Relaxed crystal structures

Ti2Si2O7 (C2/m), no spin, relaxed in r2SCAN:
{"group": "C2/m", "cell": {"a": 6.334, "b": 7.93, "c": 4.868, "beta": 100.44}, "sites": [["Ti", "4g", 0, 0.333, 0], ["Si", "4i", 0.2255, 0, 0.4], ["O", "2c", 0, 0, 0.5], ["O", "4i", 0.3899, 0, 0.7013], ["O", "8j", 0.2423, 0.1657, 0.2069]]}

Zr2Ti2O7 (P-1), relaxed in r2SCAN:
{"group": "P-1", "cell": {"a": 6.07, "b": 7.28, "c": 7.019, "alpha": 61.18, "beta": 103.03, "gamma": 109.32}, "sites": [["Ti", "2i", 0.2226, 0.0909, 0.1416], ["Zr", "2i", 0.2187, 0.6078, 0.1319], ["Ti", "2i", 0.6584, 0.2554, 0.3887], ["Zr", "2i", 0.7273, 0.7899, 0.3711], ["O", "2i", 0.1237, 0.8973, -0.0335], ["O", "2i", 0.5765, 0.7264, 0.106], ["O", "2i", 0.8575, 0.4361, 0.155], ["O", "2i", 0.3145, 0.2957, 0.2948], ["O", "2i", 0.5206, 0.9861, 0.3262], ["O", "2i", 0.0753, 0.8636, 0.4115], ["O", "2i", 0.2935, 0.5548, 0.4546]]}

Al2Ti2O7 (C2/m), relaxed in r2SCAN:
{"group": "C2/m", "cell": {"a": 9.47, "b": 3.639, "c": 13.357, "beta": 94.71}, "sites": [["Al", "4i", 0.1452, 0, 0.0412], ["Ti", "4i", 0.8351, 0, 0.1794], ["Al", "4i", 0.1753, 0, 0.3194], ["Ti", "4i", 0.9016, 0, 0.4104], ["O", "4i", 0.9645, 0, 0.0841], ["O", "4i", 0.6935, 0, 0.0479], ["O", "4i", 0.2573, 0, 0.1785], ["O", "4i", 0.987, 0, 0.2755], ["O", "4i", 0.7167, 0, 0.3084], ["O", "4i", 0.3533, 0, 0.3954], ["O", "4i", 0.0987, 0, 0.4461]]}

Al2Ti2O7 (Cm), relaxed in r2SCAN:
{"group": "Cm", "cell": {"a": 9.534, "b": 3.647, "c": 13.291, "beta": 94.58}, "sites": [["Ti", "2a", 0.14, 0, 0.052], ["Al", "2a", 0.8379, 0, 0.1878], ["Al", "2a", 0.1836, 0, 0.3179], ["Ti", "2a", 0.9112, 0, 0.4043], ["Al", "2a", 0.8609, 0, 0.9573], ["Al", "2a", 0.1778, 0, 0.8314], ["Ti", "2a", 0.8444, 0, 0.6927], ["Ti", "2a", 0.1064, 0, 0.5892], ["O", "2a", 0.9588, 0, 0.0865], ["O", "2a", 0.6986, 0, 0.0603], ["O", "2a", 0.2737, 0, 0.1855], ["O", "2a", 0.9936, 0, 0.2792], ["O", "2a", 0.7267, 0, 0.3075], ["O", "2a", 0.3596, 0, 0.4019], ["O", "2a", 0.108, 0, 0.4485], ["O", "2a", 0.0423, 0, 0.9204], ["O", "2a", 0.3093, 0, 0.9512], ["O", "2a", 0.7418, 0, 0.828], ["O", "2a", 0.0311, 0, 0.7306], ["O", "2a", 0.2918, 0, 0.7047], ["O", "2a", 0.6573, 0, 0.6051], ["O", "2a", 0.9129, 0, 0.5593]]}

Al2Ti2O7 (Cm), relaxed in r2SCAN:
{"group": "Cm", "cell": {"a": 9.535, "b": 3.627, "c": 13.434, "beta": 95.52}, "sites": [["Al", "2a", 0.145, 0, 0.041], ["Ti", "2a", 0.8372, 0, 0.177], ["Al", "2a", 0.1779, 0, 0.3234], ["Ti", "2a", 0.9097, 0, 0.4042], ["Al", "2a", 0.853, 0, 0.9582], ["Ti", "2a", 0.1599, 0, 0.8216], ["Ti", "2a", 0.8198, 0, 0.6666], ["Al", "2a", 0.0916, 0, 0.5861], ["O", "2a", 0.965, 0, 0.0817], ["O", "2a", 0.6931, 0, 0.0454], ["O", "2a", 0.2615, 0, 0.1731], ["O", "2a", 0.9918, 0, 0.273], ["O", "2a", 0.7209, 0, 0.3042], ["O", "2a", 0.358, 0, 0.3924], ["O", "2a", 0.1023, 0, 0.4462], ["O", "2a", 0.0327, 0, 0.9136], ["O", "2a", 0.3055, 0, 0.9507], ["O", "2a", 0.738, 0, 0.8227], ["O", "2a", 0.0175, 0, 0.7184], ["O", "2a", 0.2771, 0, 0.6884], ["O", "2a", 0.6342, 0, 0.5992], ["O", "2a", 0.9001, 0, 0.5476]]}

Ca2Nb2O7 (Cmc21), relaxed in r2SCAN:
{"group": "Cmc2_1", "cell": {"a": 3.878, "b": 26.366, "c": 5.595}, "sites": [["Ca", "4a", 0, 0.2873, 0.8], ["Ca", "4a", 0, 0.4495, 0.2448], ["Nb", "4a", 0, 0.9415, 0.7338], ["Nb", "4a", 0, 0.8388, 0.2573], ["O", "4a", 0, 0.9858, 0.0097], ["O", "4a", 0, 0.8839, 0.9089], ["O", "4a", 0, 0.9112, 0.4057], ["O", "4a", 0, 0.8008, 0.5308], ["O", "4a", 0, 0.7829, 0.046], ["O", "4a", 0, 0.4548, 0.6913], ["O", "4a", 0, 0.3515, 0.2177]]}

Al2Ti2O7 (C2/m), relaxed in r2SCAN:
{"group": "C2/m", "cell": {"a": 9.585, "b": 3.414, "c": 7.433, "beta": 89.81}, "sites": [["Al", "4i", 0.1389, 0, 0.0561], ["Ti", "4i", 0.8496, 0, 0.3573], ["O", "4i", 0.9629, 0, 0.1546], ["O", "4i", 0.6966, 0, 0.1032], ["O", "4i", 0.2711, 0, 0.3725], ["O", "2c", 0, 0, 0.5]]}
